Relaxed structures from a DFT study of Ge (Fd-3m); in shear on (110) along [001]

They can include metastable forms, forms that only their symmetry keeps from distorting, and reference structures, such as a clean host or a free molecule. Many lattices were held, and may come from another functional.

The crystal (Ge), relaxed in r2SCAN with its shear strain held at 1.4% and its other strains free:
{"group": "C2/m", "cell": {"a": 6.911, "b": 4.018, "c": 4.017, "beta": 124.73}, "sites": [["Ge", "4i", 0.1251, 0.5, 0.8738]]}

The crystal (Ge), relaxed in r2SCAN with its shear strain held at 3.5% and its other strains free:
{"group": "C2/m", "cell": {"a": 6.841, "b": 4.02, "c": 4.019, "beta": 123.95}, "sites": [["Ge", "4i", 0.1252, 0.5, 0.8721]]}

The crystal (Ge), relaxed in r2SCAN with its shear strain held at 7% and its other strains free:
{"group": "C2/m", "cell": {"a": 6.73, "b": 4.026, "c": 4.03, "beta": 122.69}, "sites": [["Ge", "4i", 0.1255, 0.5, 0.8694]]}

The crystal (Ge), relaxed in r2SCAN with its shear strain held at 10.5% and its other strains free:
{"group": "C2/m", "cell": {"a": 6.613, "b": 4.037, "c": 4.045, "beta": 121.49}, "sites": [["Ge", "4i", 0.1262, 0.5, 0.8669]]}

The crystal (Ge), relaxed in r2SCAN with its shear strain held at 14% and its other strains free:
{"group": "C2/m", "cell": {"a": 6.497, "b": 4.054, "c": 4.069, "beta": 120.39}, "sites": [["Ge", "4i", 0.1271, 0.5, 0.8644]]}

The crystal (Ge), relaxed in r2SCAN with its shear strain held at 17.5% and its other strains free:
{"group": "C2/m", "cell": {"a": 6.382, "b": 4.072, "c": 4.102, "beta": 119.42}, "sites": [["Ge", "4i", 0.1281, 0.5, 0.8625]]}

The crystal (Ge), relaxed in r2SCAN with its shear strain held at 21% and its other strains free:
{"group": "C2/m", "cell": {"a": 6.267, "b": 4.095, "c": 4.143, "beta": 118.59}, "sites": [["Ge", "4i", 0.1296, 0.5, 0.8611]]}

The crystal (Ge), relaxed in r2SCAN with its shear strain held at 24.5% and its other strains free:
{"group": "C2/m", "cell": {"a": 6.158, "b": 4.109, "c": 4.202, "beta": 118.01}, "sites": [["Ge", "4i", 0.1304, 0.5, 0.8586]]}

The crystal (Ge), relaxed in r2SCAN with its shear strain held at 31.5% and its other strains free:
{"group": "C2/m", "cell": {"a": 5.988, "b": 4.104, "c": 4.417, "beta": 118.33}, "sites": [["Ge", "4i", 0.1298, 0.5, 0.8558]]}

The crystal (Ge), relaxed in r2SCAN with its shear strain held at 28% and its other strains free:
{"group": "C2/m", "cell": {"a": 6.067, "b": 4.109, "c": 4.302, "beta": 118.04}, "sites": [["Ge", "4i", 0.1305, 0.5, 0.8573]]}

The crystal (Ge), relaxed in PBEsol with its shear strain held at 1.4% and its other strains free:
{"group": "C2/m", "cell": {"a": 6.905, "b": 4.013, "c": 4.013, "beta": 124.73}, "sites": [["Ge", "4i", 0.125, 0.5, 0.8737]]}

The crystal (Ge), relaxed in PBEsol with its shear strain held at 3.5% and its other strains free:
{"group": "C2/m", "cell": {"a": 6.835, "b": 4.016, "c": 4.016, "beta": 123.95}, "sites": [["Ge", "4i", 0.1252, 0.5, 0.8718]]}

The crystal (Ge), relaxed in PBEsol with its shear strain held at 7% and its other strains free:
{"group": "C2/m", "cell": {"a": 6.719, "b": 4.024, "c": 4.024, "beta": 122.68}, "sites": [["Ge", "4i", 0.1256, 0.5, 0.8688]]}

The crystal (Ge), relaxed in PBEsol with its shear strain held at 10.5% and its other strains free:
{"group": "C2/m", "cell": {"a": 6.601, "b": 4.038, "c": 4.038, "beta": 121.48}, "sites": [["Ge", "4i", 0.1264, 0.5, 0.866]]}

The crystal (Ge), relaxed in PBEsol with its shear strain held at 14% and its other strains free:
{"group": "C2/m", "cell": {"a": 6.481, "b": 4.051, "c": 4.06, "beta": 120.39}, "sites": [["Ge", "4i", 0.1272, 0.5, 0.8633]]}

The crystal (Ge), relaxed in PBEsol with its shear strain held at 17.5% and its other strains free:
{"group": "C2/m", "cell": {"a": 6.361, "b": 4.07, "c": 4.09, "beta": 119.41}, "sites": [["Ge", "4i", 0.1283, 0.5, 0.8605]]}

The crystal (Ge), relaxed in PBEsol with its shear strain held at 21% and its other strains free:
{"group": "C2/m", "cell": {"a": 6.238, "b": 4.087, "c": 4.122, "beta": 118.5}, "sites": [["Ge", "4i", 0.1296, 0.5, 0.8574]]}

The crystal (Ge), relaxed in PBEsol with its shear strain held at 28% and its other strains free:
{"group": "C2/m", "cell": {"a": 6.007, "b": 4.099, "c": 4.213, "beta": 117.06}, "sites": [["Ge", "4i", 0.1317, 0.5, 0.8497]]}

The crystal (Ge), relaxed in PBEsol with its shear strain held at 31.5% and its other strains free:
{"group": "C2/m", "cell": {"a": 5.876, "b": 4.106, "c": 4.224, "beta": 115.89}, "sites": [["Ge", "4i", 0.134, 0.5, 0.8429]]}

The crystal (Ge), relaxed in PBEsol with its shear strain held at 24.5% and its other strains free:
{"group": "C2/m", "cell": {"a": 6.122, "b": 4.092, "c": 4.163, "beta": 117.7}, "sites": [["Ge", "4i", 0.1306, 0.5, 0.8538]]}

The crystal (Ge), relaxed in RPBE with its shear strain held at 1.4% and its other strains free:
{"group": "C2/m", "cell": {"a": 7.076, "b": 4.113, "c": 4.113, "beta": 124.73}, "sites": [["Ge", "4i", 0.125, 0.5, 0.8739]]}

The crystal (Ge), relaxed in RPBE with its shear strain held at 3.5% and its other strains free:
{"group": "C2/m", "cell": {"a": 7.006, "b": 4.115, "c": 4.116, "beta": 123.95}, "sites": [["Ge", "4i", 0.1251, 0.5, 0.8721]]}

The crystal (Ge), relaxed in RPBE with its shear strain held at 7% and its other strains free:
{"group": "C2/m", "cell": {"a": 6.887, "b": 4.125, "c": 4.125, "beta": 122.69}, "sites": [["Ge", "4i", 0.1256, 0.5, 0.8695]]}

The crystal (Ge), relaxed in RPBE with its shear strain held at 10.5% and its other strains free:
{"group": "C2/m", "cell": {"a": 6.77, "b": 4.137, "c": 4.143, "beta": 121.51}, "sites": [["Ge", "4i", 0.1263, 0.5, 0.867]]}

The crystal (Ge), relaxed in RPBE with its shear strain held at 14% and its other strains free:
{"group": "C2/m", "cell": {"a": 6.654, "b": 4.153, "c": 4.172, "beta": 120.45}, "sites": [["Ge", "4i", 0.1271, 0.5, 0.8648]]}

The crystal (Ge), relaxed in RPBE with its shear strain held at 17.5% and its other strains free:
{"group": "C2/m", "cell": {"a": 6.535, "b": 4.174, "c": 4.209, "beta": 119.54}, "sites": [["Ge", "4i", 0.1281, 0.5, 0.8628]]}

The crystal (Ge), relaxed in RPBE with its shear strain held at 21% and its other strains free:
{"group": "C2/m", "cell": {"a": 6.416, "b": 4.197, "c": 4.255, "beta": 118.78}, "sites": [["Ge", "4i", 0.1293, 0.5, 0.8608]]}

The crystal (Ge), relaxed in RPBE with its shear strain held at 24.5% and its other strains free:
{"group": "C2/m", "cell": {"a": 6.31, "b": 4.207, "c": 4.338, "beta": 118.53}, "sites": [["Ge", "4i", 0.1297, 0.5, 0.8591]]}

The crystal (Ge), relaxed in RPBE with its shear strain held at 28% and its other strains free:
{"group": "C2/m", "cell": {"a": 6.21, "b": 4.217, "c": 4.43, "beta": 118.47}, "sites": [["Ge", "4i", 0.13, 0.5, 0.8575]]}

The crystal (Ge), relaxed in RPBE with its shear strain held at 31.5% and its other strains free:
{"group": "C2/m", "cell": {"a": 6.115, "b": 4.223, "c": 4.534, "beta": 118.67}, "sites": [["Ge", "4i", 0.1299, 0.5, 0.8557]]}

The crystal (Ge), relaxed in RPBE with its shear strain held at 29.75% and its other strains free:
{"group": "C2/m", "cell": {"a": 6.162, "b": 4.221, "c": 4.482, "beta": 118.56}, "sites": [["Ge", "4i", 0.13, 0.5, 0.8567]]}

The crystal (Ge), relaxed in RPBE with its shear strain held at 26.34% and its other strains free:
{"group": "C2/m", "cell": {"a": 6.261, "b": 4.212, "c": 4.388, "beta": 118.48}, "sites": [["Ge", "4i", 0.1299, 0.5, 0.8585]]}
